Relaxed surfaces of WB3 (R-3m)

Miller indices refer to the conventional cell with roughly a = 5.2 Å, c = 9.4 Å. A slab's termination, or an adsorbate's site, needn't be the most stable one. Unless it was free, the lattice is the bulk crystal's, which may come from another functional.

A (0001) slab (18 B and 6 W atoms), relaxed in r2SCAN with the first 14 atoms held:
24
Lattice="5.1966 0 0 -2.5983 4.5004 0 0 0 22.5611" pbc="T T F"
B 1.759 0.041 6.158
B 3.437 0.041 6.158
B 0.915 1.503 6.158
B 4.282 1.503 6.158
B 1.754 2.956 6.158
B 3.443 2.956 6.158
W 0 0 7.659
W 0 3 7.699
B 1.728 0.008 9.246
B 3.469 0.008 9.246
B 0.871 1.492 9.246
B 4.326 1.492 9.246
B 1.741 3 9.246
B 3.455 3 9.246
W 2.598 1.5 10.843
W 0 3 10.816
B -0.852 1.499 12.401
B 0.852 1.499 12.401
B -1.726 3.014 12.401
B 1.726 3.014 12.401
B -0.875 4.489 12.401
B 0.875 4.489 12.401
W 0 0 13.771
W 2.598 1.5 13.811

A (0001) slab with H2O added as an adsorbate (18 B, 2 H, 1 O and 6 W atoms), relaxed in r2SCAN with the first 10 atoms held:
27
Lattice="5.1966 0 0 -2.5983 4.5004 0 0 0 22.5611" pbc="T T F"
W 0 0 6.306
W 2.598 1.5 6.266
B -0.852 1.499 7.674
B 0.852 1.499 7.674
B -1.726 3.013 7.674
B 1.726 3.013 7.674
B -0.874 4.489 7.674
B 0.874 4.489 7.674
W 2.598 1.5 9.246
W 0 3 9.258
B 1.727 0.012 10.836
B 3.464 0.013 10.843
B 0.874 1.492 10.843
B 4.331 1.488 10.81
B 1.741 3.002 10.812
B 3.452 2.998 10.811
W -0.017 2.99 12.346
W 2.597 4.478 12.352
B 3.284 2.686 13.54
B 1.713 2.986 13.939
B 0.807 1.526 14.012
B 4.332 1.48 13.95
B 0.911 4.466 13.985
B 1.806 0.126 14.183
H -0.791 3.017 15.553
H -2.15 3.807 15.584
O -1.169 3.936 15.575

A (0001) slab with H2O added as an adsorbate (18 B, 2 H, 1 O and 6 W atoms), relaxed in r2SCAN with the first 14 atoms held:
27
Lattice="5.1966 0 0 -2.5983 4.5004 0 0 0 22.5611" pbc="T T F"
B 1.759 0.041 6.158
B 3.437 0.041 6.158
B 0.915 1.503 6.158
B 4.282 1.503 6.158
B 1.754 2.956 6.158
B 3.443 2.956 6.158
W 0 0 7.659
W 0 3 7.699
B 1.728 0.008 9.246
B 3.469 0.008 9.246
B 0.871 1.492 9.246
B 4.326 1.492 9.246
B 1.741 3 9.246
B 3.455 3 9.246
W 2.602 1.502 10.846
W -0.001 3 10.802
B 0.841 1.496 12.355
B 4.329 1.497 12.409
B 1.712 3.006 12.431
B 3.461 3 12.409
B -0.882 4.48 12.355
B 0.862 4.48 12.431
W 0.062 0.036 13.731
W 2.526 1.458 13.861
H -0.684 1.706 15.682
O 3.59 2.069 15.706
H -1.471 3.052 15.691

A (0001) slab with NH3 added as an adsorbate (18 B, 3 H, 1 N and 6 W atoms), relaxed in r2SCAN with the first 10 atoms held:
28
Lattice="5.1966 0 0 -2.5983 4.5004 0 0 0 22.5611" pbc="T T F"
W 0 0 6.306
W 2.598 1.5 6.266
B -0.852 1.499 7.674
B 0.852 1.499 7.674
B -1.726 3.013 7.674
B 1.726 3.013 7.674
B -0.874 4.489 7.674
B 0.874 4.489 7.674
W 2.598 1.5 9.246
W 0 3 9.258
B 1.734 0.013 10.843
B 3.471 0.01 10.833
B 0.865 1.486 10.814
B 4.322 1.491 10.842
B 1.745 2.995 10.815
B 3.458 3.002 10.815
W 0.019 2.991 12.354
W 2.593 4.478 12.358
B 1.887 2.729 13.589
B -1.714 2.991 13.938
B -0.824 1.528 13.975
B 0.858 1.481 13.951
B -0.906 4.482 13.951
B 3.422 0.072 14.119
N 1.127 4.013 15.61
H 0.69 3.091 15.736
H 2.141 3.928 15.749
H 3.334 0.186 16.259

A (0001) slab with NH3 added as an adsorbate (18 B, 3 H, 1 N and 6 W atoms), relaxed in r2SCAN with the first 14 atoms held:
28
Lattice="5.1966 0 0 -2.5983 4.5004 0 0 0 22.5611" pbc="T T F"
B 1.759 0.041 6.158
B 3.437 0.041 6.158
B 0.915 1.503 6.158
B 4.282 1.503 6.158
B 1.754 2.956 6.158
B 3.443 2.956 6.158
W 0 0 7.659
W 0 3 7.699
B 1.728 0.008 9.246
B 3.469 0.008 9.246
B 0.871 1.492 9.246
B 4.326 1.492 9.246
B 1.741 3 9.246
B 3.455 3 9.246
W 2.598 1.5 10.842
W 0 3 10.806
B -0.855 1.5 12.404
B 0.855 1.5 12.404
B -1.726 3.011 12.404
B 1.727 3.011 12.404
B -0.872 4.491 12.405
B 0.872 4.491 12.404
W 0 0 13.754
W 2.599 1.501 13.862
N 2.592 1.5 16.113
H 2.683 0.55 16.457
H 1.722 1.895 16.454
H 3.367 2.055 16.46

A (0001) slab (18 B and 6 W atoms), relaxed in r2SCAN with the first 10 atoms held:
24
Lattice="5.1966 0 0 -2.5983 4.5004 0 0 0 22.5611" pbc="T T F"
W 0 0 6.306
W 2.598 1.5 6.266
B -0.852 1.499 7.674
B 0.852 1.499 7.674
B -1.726 3.013 7.674
B 1.726 3.013 7.674
B -0.874 4.489 7.674
B 0.874 4.489 7.674
W 2.598 1.5 9.246
W 0 3 9.258
B 1.727 0.009 10.827
B 3.473 0.012 10.815
B 0.871 1.491 10.827
B 4.329 1.496 10.83
B 1.747 3.002 10.815
B 3.46 3.001 10.829
W 0.028 3.017 12.345
W 2.573 4.486 12.366
B 3.299 0.304 13.719
B 1.912 2.706 13.718
B -0.82 1.517 14.016
B 0.834 1.496 14.011
B -1.695 3.031 14.015
B -0.886 4.475 14.011
